Relaxed structures from a DFT study of gaseous MoOF4; name: tetrafluorooxomolybdenum

They can include metastable forms and fragments. An ion may have rearranged or come apart. Learned potentials proposed many of the starting structures.

The cation of MoOF4 (4 F, 1 Mo and 1 O atoms, charge +1, doublet), relaxed in ωB97X-D3(BJ):
6
pbc="F F F"
Mo -0.355 -0.192 0.079
O -1.79 -0.883 0.336
F 0.346 0.014 1.694
F 0.536 -1.35 -0.926
F 1.99 1.07 -0.446
F -0.727 1.34 -0.737

The anion of MoOF4 (4 F, 1 Mo and 1 O atoms, charge -1, doublet), relaxed in ωB97X-D3(BJ):
6
pbc="F F F"
Mo 0.007 -0.07 -0.102
O 0.095 -1.002 -1.468
F -1.051 -1.002 1.202
F 1.483 -0.541 1.033
F 0.998 1.546 -0.406
F -1.531 1.069 -0.258
